Relaxed crystal structures

RbMgAsO4·6H2O (Pmn21), relaxed in HSE06+D3:
{"group": "Pmn2_1", "cell": {"a": 6.927, "b": 6.144, "c": 11.369}, "sites": [["Rb", "2a", 0, 0.1438, 0.0037], ["Mg", "2a", 0, 0.122, 0.3514], ["H", "2a", 0, 0.6735, 0.3858], ["H", "2a", 0, 0.7813, 0.5132], ["H", "4b", 0.1143, 0.5018, 0.234], ["H", "4b", 0.1784, 0.6823, 0.9221], ["H", "4b", 0.1799, 0.8946, 0.7054], ["H", "4b", 0.2045, 0.2872, 0.5395], ["H", "4b", 0.2404, 0.867, 0.2181], ["As", "2a", 0, 0.5097, 0.7193], ["O", "2a", 0, 0.4395, 0.2749], ["O", "2a", 0, 0.5354, 0.8662], ["O", "2a", 0, 0.7585, 0.6557], ["O", "2a", 0, 0.8115, 0.4274], ["O", "4b", 0.2007, 0.3788, 0.6748], ["O", "4b", 0.2063, 0.0207, 0.2325], ["O", "4b", 0.2226, 0.2246, 0.4601]]}

Bi2TeS2 (R3m), relaxed in HSE06+D3:
{"group": "R3m", "cell": {"a": 4.079, "c": 28.05}, "sites": [["Bi", "3a", 0, 0, 0], ["Bi", "3a", 0, 0, 0.2066], ["Te", "3a", 0, 0, 0.3976], ["S", "3a", 0, 0, 0.6017], ["S", "3a", 0, 0, 0.8241]]}

Bi(N3)3 (P-1), relaxed in HSE06+D3:
{"group": "P-1", "cell": {"a": 6.505, "b": 6.833, "c": 6.895, "alpha": 80.6, "beta": 67.88, "gamma": 82.65}, "sites": [["Bi", "2i", 0.1835, 0.4276, 0.1909], ["N", "2i", 0.1233, 0.6664, 0.4235], ["N", "2i", 0.1315, 0.389, 0.8538], ["N", "2i", 0.1893, 0.829, 0.3543], ["N", "2i", 0.1975, 0.913, 0.7933], ["N", "2i", 0.2537, 0.9818, 0.2901], ["N", "2i", 0.2726, 0.3382, 0.6945], ["N", "2i", 0.292, 0.7976, 0.8706], ["N", "2i", 0.3918, 0.6717, 0.9534], ["N", "2i", 0.4015, 0.2917, 0.5433]]}

Te4O9 (R-3), relaxed in HSE06+D3:
{"group": "R-3", "cell": {"a": 9.266, "c": 14.425}, "sites": [["Te", "6c", 0, 0, 0.1805], ["Te", "18f", 0.0205, 0.2831, 0.5805], ["O", "18f", 0.0172, 0.1731, 0.2574], ["O", "18f", 0.0292, 0.7724, 0.546], ["O", "18f", 0.029, 0.1777, 0.901]]}

Bi14Te13S8 (R-3), relaxed in HSE06+D3:
{"group": "R-3", "cell": {"a": 11.042, "c": 29.426}, "sites": [["Bi", "6c", 0, 0, 0.3934], ["Bi", "18f", 0.0421, 0.2293, 0.2753], ["Bi", "18f", 0.0521, 0.2484, 0.0625], ["Te", "3a", 0, 0, 0], ["Te", "18f", 0.0508, 0.2386, 0.8798], ["Te", "18f", 0.0622, 0.2422, 0.4543], ["S", "6c", 0, 0, 0.2284], ["S", "18f", 0.0414, 0.2372, 0.666]]}

Bi14Te13S8 (R3), relaxed in HSE06+D3:
{"group": "R3", "cell": {"a": 11.047, "c": 29.199}, "sites": [["Bi", "3a", 0, 0, 0.3934], ["Bi", "3a", 0, 0, 0.6091], ["Bi", "9b", 0.0466, 0.2309, 0.2761], ["Bi", "9b", 0.9546, 0.7627, 0.7268], ["Bi", "9b", 0.0468, 0.2373, 0.0596], ["Bi", "9b", 0.9497, 0.7609, 0.9423], ["S", "3a", 0, 0, 0.0012], ["Te", "9b", 0.0511, 0.2409, 0.8821], ["Te", "9b", 0.9538, 0.7657, 0.1209], ["Te", "9b", 0.0489, 0.2391, 0.4535], ["Te", "9b", 0.9508, 0.7595, 0.5486], ["S", "3a", 0, 0, 0.2289], ["Te", "3a", 0, 0, 0.7875], ["S", "9b", 0.0416, 0.2359, 0.6673], ["S", "9b", 0.9525, 0.7603, 0.3348]]}

Sb2S6O21 (P-1), relaxed in HSE06+D3:
{"group": "P-1", "cell": {"a": 6.643, "b": 9.615, "c": 12.309, "alpha": 87.27, "beta": 83.51, "gamma": 82.88}, "sites": [["Sb", "2i", 0.2195, 0.4123, 0.2861], ["Sb", "2i", 0.2384, 0.0825, 0.7422], ["S", "2i", 0.0861, 0.3211, 0.923], ["S", "2i", 0.1101, 0.7014, 0.4571], ["S", "2i", 0.2871, 0.0278, 0.2092], ["S", "2i", 0.3414, 0.4351, 0.7575], ["S", "2i", 0.4318, 0.8096, 0.908], ["S", "2i", 0.4675, 0.773, 0.5458], ["O", "2i", 0.0024, 0.2979, 0.437], ["O", "2i", 0.0546, 0.3358, 0.0374], ["O", "2i", 0.0685, 0.6232, 0.144], ["O", "2i", 0.0773, 0.8255, 0.3905], ["O", "2i", 0.0981, 0.5721, 0.4002], ["O", "2i", 0.1148, 0.9708, 0.1792], ["O", "2i", 0.1708, 0.174, 0.8951], ["O", "2i", 0.2265, 0.562, 0.7263], ["O", "2i", 0.2512, 0.1359, 0.2874], ["O", "2i", 0.278, 0.8979, 0.8501], ["O", "2i", 0.2838, 0.4057, 0.8853], ["O", "2i", 0.2977, 0.3128, 0.7035], ["O", "2i", 0.321, 0.8473, 0.6221], ["O", "2i", 0.3495, 0.6789, 0.4744], ["O", "2i", 0.3762, 0.788, 0.0205], ["O", "2i", 0.3813, 0.0941, 0.0961], ["O", "2i", 0.4107, 0.1474, 0.5291], ["O", "2i", 0.4095, 0.3479, 0.4032], ["O", "2i", 0.4371, 0.562, 0.2482], ["O", "2i", 0.4487, 0.9159, 0.2382], ["O", "2i", 0.4855, 0.3134, 0.1525]]}
